Relaxed point defects in ScSi2Ti3Ru6 (Immm)

Each is one defect in a periodic cell, named by the atoms that it adds and removes. Nearby atoms may have rearranged, and its site needn't be the most stable one. Unless it was free, the lattice is the bulk crystal's, which may come from another functional.

One Ti vacancy (Ru30Sc5Si10Ti14), relaxed in r2SCAN:
59
Lattice="6.4359 6.4122 3.0356 12.8718 0 6.0713 8.5812 0 -6.0713" pbc="T T T"
Ru 6.416 0.008 -4.503
Ru 10.728 0.014 -4.488
Ti 8.581 0.055 -3.036
Si 10.756 2.132 -3.039
Si 15.015 2.107 -3.026
Ti 12.864 4.213 -3.028
Ru 6.435 0.014 -1.583
Ru 10.747 0.008 -1.569
Ru 8.593 2.334 -1.626
Ru 12.884 2.153 -1.526
Ru 17.161 2.158 -1.533
Ru 10.73 4.194 -1.467
Ru 15.012 4.252 -1.486
Sc 4.291 0.004 0
Sc 8.594 0.039 -0.032
Sc 21.44 0.039 0.032
Ti 6.449 2.202 0.002
Ti 10.756 2.171 0.007
Ti 15.017 2.187 0
Ti 19.278 2.171 -0.007
Si 8.588 4.296 0.028
Si 12.868 4.288 -0.009
Si 17.166 4.288 0.009
Ti 10.725 6.406 -0.003
Ti 19.309 6.406 0.003
Ru 21.454 6.404 1.402
Ru 6.443 0.009 1.538
Ru 4.305 2.174 1.536
Ru 8.587 2.191 1.541
Ru 12.874 2.158 1.533
Ru 17.151 2.153 1.526
Ru 6.435 4.246 1.521
Ru 10.731 4.237 1.508
Ru 19.304 4.194 1.467
Ru 23.593 4.199 1.47
Ru 15.023 4.252 1.486
Ru 21.441 2.334 1.626
Si 10.727 2.108 3.036
Si 15.019 2.107 3.026
Si 19.278 2.132 3.039
Ti 8.57 4.222 3.042
Ti 12.883 4.222 3.03
Ti 17.17 4.213 3.028
Sc 19.397 6.317 3.041
Sc 23.509 6.317 3.03
Ru 15.01 0.009 4.533
Ru 12.866 2.191 4.53
Ru 17.148 2.174 4.535
Ru 10.722 4.237 4.564
Ru 15.018 4.246 4.55
Ru 19.314 4.199 4.601
Ru 17.178 6.41 4.596
Ru 21.452 6.404 4.67
Si 12.865 4.296 6.043
Ti 15.004 2.202 6.069
Si 17.162 4.29 6.071
Ti 15.02 6.396 6.057
Ti 19.305 6.396 6.086
Ru 17.147 6.41 7.547
